Relaxed structures: Sc3Bi2

In Sc3Bi2, every Bi atom was replaced by As, Sb or Pb. Each began in the structure of Sc3Bi2, and the atoms and the lattice relaxed within its symmetry.

Sc3Bi2 (R-3m), relaxed in r2SCAN-L (VASP):
{"group": "R-3m", "cell": {"a": 6.569, "c": 21.666}, "sites": [["Bi", "6c", 0, 0, 0.1127], ["Bi", "6c", 0, 0, 0.3323], ["Sc", "18h", 0.0012, 0.5006, 0.1041]]}

Sc3Bi2 (R-3m), relaxed in HISS (our DFT code):
{"group": "R-3m", "cell": {"a": 6.62, "c": 21.405}, "sites": [["Bi", "6c", 0, 0, 0.1142], ["Bi", "6c", 0, 0, 0.332], ["Sc", "18h", 0.0018, 0.5009, 0.1032]]}

Sc3As2 (R-3m), unstable to distortion according to a learned potential, relaxed in r2SCAN (our DFT code):
{"group": "R-3m", "cell": {"a": 6.274, "c": 19.762}, "sites": [["As", "6c", 0, 0, 0.1228], ["As", "6c", 0, 0, 0.3332], ["Sc", "18h", 0.002, 0.501, 0.9026]]}

Sc3As2 (R-3m), unstable to distortion according to a learned potential, relaxed in PBEsol (our DFT code):
{"group": "R-3m", "cell": {"a": 6.18, "c": 19.699}, "sites": [["As", "6c", 0, 0, 0.1218], ["As", "6c", 0, 0, 0.3332], ["Sc", "18h", 0.0021, 0.5011, 0.9022]]}

Sc3As2 (R-3m), unstable to distortion according to a learned potential, relaxed in r2SCAN+rVV10 (our DFT code):
{"group": "R-3m", "cell": {"a": 6.243, "c": 19.724}, "sites": [["As", "6c", 0, 0, 0.1221], ["As", "6c", 0, 0, 0.3332], ["Sc", "18h", 0.002, 0.501, 0.9025]]}

Sc3As2 (R-3m), unstable to distortion according to a learned potential, relaxed in r2SCAN-L (VASP):
{"group": "R-3m", "cell": {"a": 6.259, "c": 19.768}, "sites": [["As", "6c", 0, 0, 0.1224], ["As", "6c", 0, 0, 0.3331], ["Sc", "18h", 0.0018, 0.5009, 0.9022]]}

Sc3As2 (R-3m), unstable to distortion according to a learned potential, relaxed in HSE06 (our DFT code):
{"group": "R-3m", "cell": {"a": 6.275, "c": 19.714}, "sites": [["As", "6c", 0, 0, 0.1226], ["As", "6c", 0, 0, 0.333], ["Sc", "18h", 0.0018, 0.5009, 0.9027]]}

Sc3As2 (R-3m), unstable to distortion according to a learned potential, relaxed in HISS (our DFT code):
{"group": "R-3m", "cell": {"a": 6.278, "c": 19.642}, "sites": [["As", "6c", 0, 0, 0.123], ["As", "6c", 0, 0, 0.333], ["Sc", "18h", 0.0017, 0.5009, 0.9029]]}

Sc3Sb2 (R-3m), relaxed in PBEsol (our DFT code):
{"group": "R-3m", "cell": {"a": 6.365, "c": 21.238}, "sites": [["Sb", "6c", 0, 0, 0.1161], ["Sb", "6c", 0, 0, 0.3327], ["Sc", "18h", 0.0001, 0.5001, 0.8977]]}

Sc3Sb2 (R-3m), relaxed in r2SCAN+rVV10 (our DFT code):
{"group": "R-3m", "cell": {"a": 6.448, "c": 21.271}, "sites": [["Sb", "6c", 0, 0, 0.117], ["Sb", "6c", 0, 0, 0.3326], ["Sc", "18h", 0, 0.5, 0.1017]]}

Sc3Sb2 (R-3m), relaxed in r2SCAN-L (VASP):
{"group": "R-3m", "cell": {"a": 6.457, "c": 21.33}, "sites": [["Sb", "6c", 0, 0, 0.1175], ["Sb", "6c", 0, 0, 0.3325], ["Sc", "18h", 0.0004, 0.5002, 0.1019]]}

Sc3Sb2 (R-3m), relaxed in HSE06 (our DFT code):
{"group": "R-3m", "cell": {"a": 6.478, "c": 21.251}, "sites": [["Sb", "6c", 0, 0, 0.1177], ["Sb", "6c", 0, 0, 0.3324], ["Sc", "18h", 0.0004, 0.5002, 0.1013]]}

Sc3Sb2 (R-3m), relaxed in HISS (our DFT code):
{"group": "R-3m", "cell": {"a": 6.49, "c": 21.167}, "sites": [["Sb", "6c", 0, 0, 0.1182], ["Sb", "6c", 0, 0, 0.3324], ["Sc", "18h", 0.0005, 0.5002, 0.1011]]}

Sc3Pb2 (R-3m), relaxed in PBEsol (our DFT code):
{"group": "R-3m", "cell": {"a": 6.297, "c": 22.595}, "sites": [["Pb", "6c", 0, 0, 0.1117], ["Pb", "6c", 0, 0, 0.3326], ["Sc", "18h", 0.0003, 0.5002, 0.1067]]}

Sc3Pb2 (R-3m), relaxed in r2SCAN+rVV10 (our DFT code):
{"group": "R-3m", "cell": {"a": 6.38, "c": 22.503}, "sites": [["Pb", "6c", 0, 0, 0.1137], ["Pb", "6c", 0, 0, 0.3327], ["Sc", "18h", 0.0004, 0.5002, 0.8948]]}

Sc3Pb2 (R-3m), relaxed in r2SCAN-L (VASP):
{"group": "R-3m", "cell": {"a": 6.38, "c": 22.768}, "sites": [["Pb", "6c", 0, 0, 0.113], ["Pb", "6c", 0, 0, 0.3326], ["Sc", "18h", 0.0004, 0.5002, 0.1063]]}

Sc3Pb2 (R-3m), relaxed in HSE06 (our DFT code):
{"group": "R-3m", "cell": {"a": 6.428, "c": 22.517}, "sites": [["Pb", "6c", 0, 0, 0.1149], ["Pb", "6c", 0, 0, 0.3326], ["Sc", "18h", 0.0006, 0.5003, 0.8957]]}

Sc3Pb2 (R-3m), relaxed in HISS (our DFT code):
{"group": "R-3m", "cell": {"a": 6.587, "c": 21.744}, "sites": [["Pb", "6c", 0, 0, 0.1184], ["Pb", "6c", 0, 0, 0.333], ["Sc", "18h", 0.002, 0.501, 0.8989]]}

Sc3Pb2 (R-3m), relaxed in LDA (SIESTA):
{"group": "R-3m", "cell": {"a": 6.229, "c": 22.475}, "sites": [["Pb", "6c", 0, 0, 0.1114], ["Pb", "6c", 0, 0, 0.3325], ["Sc", "18h", 0.0008, 0.5004, 0.1075]]}

Sc3Sb2 (R-3m), held on the lattice of Sc3Bi2, relaxed in r2SCAN (our DFT code):
{"group": "R-3m", "cell": {"a": 6.593, "c": 21.642}, "sites": [["Sb", "6c", 0, 0, 0.1203], ["Sb", "6c", 0, 0, 0.3325], ["Sc", "18h", 0.0004, 0.5002, 0.1008]]}

Sc3Sb2 (R-3m), held on the lattice of Sc3Bi2, relaxed in PBEsol (our DFT code):
{"group": "R-3m", "cell": {"a": 6.466, "c": 21.604}, "sites": [["Sb", "6c", 0, 0, 0.119], ["Sb", "6c", 0, 0, 0.3327], ["Sc", "18h", 0.0001, 0.5, 0.1014]]}

Sc3Sb2 (R-3m), held on the lattice of Sc3Bi2, relaxed in r2SCAN+rVV10 (our DFT code):
{"group": "R-3m", "cell": {"a": 6.55, "c": 21.581}, "sites": [["Sb", "6c", 0, 0, 0.1194], ["Sb", "6c", 0, 0, 0.3325], ["Sc", "18h", 0.0003, 0.5001, 0.101]]}

Sc3Sb2 (R-3m), held on the lattice of Sc3Bi2, relaxed in r2SCAN-L (VASP):
{"group": "R-3m", "cell": {"a": 6.572, "c": 21.657}, "sites": [["Sb", "6c", 0, 0, 0.1202], ["Sb", "6c", 0, 0, 0.3325], ["Sc", "18h", 0.0008, 0.5004, 0.1011]]}

Sc3Sb2 (R-3m), held on the lattice of Sc3Bi2, relaxed in HSE06 (our DFT code):
{"group": "R-3m", "cell": {"a": 6.594, "c": 21.542}, "sites": [["Sb", "6c", 0, 0, 0.1201], ["Sb", "6c", 0, 0, 0.3323], ["Sc", "18h", 0.0006, 0.5003, 0.1007]]}

Sc3Sb2 (R-3m), held on the lattice of Sc3Bi2, relaxed in HISS (our DFT code):
{"group": "R-3m", "cell": {"a": 6.617, "c": 21.413}, "sites": [["Sb", "6c", 0, 0, 0.1205], ["Sb", "6c", 0, 0, 0.3322], ["Sc", "18h", 0.0008, 0.5004, 0.1005]]}
